Relaxed crystal structures

Zn2BeO3 (Cc), relaxed in r2SCAN+rVV10:
{"group": "Cc", "cell": {"a": 5.201, "b": 9.208, "c": 5.13, "beta": 107.54}, "sites": [["Be", "4a", 0, 0.0776, 0], ["Zn", "4a", 0.994, 0.2403, 0.4964], ["Zn", "4a", 1.0015, 0.4151, -0.0037], ["O", "4a", 0.3953, 0.4387, 0.154], ["O", "4a", 0.383, 0.2733, 0.597], ["O", "4a", 0.3307, 0.0855, 0.0987]]}
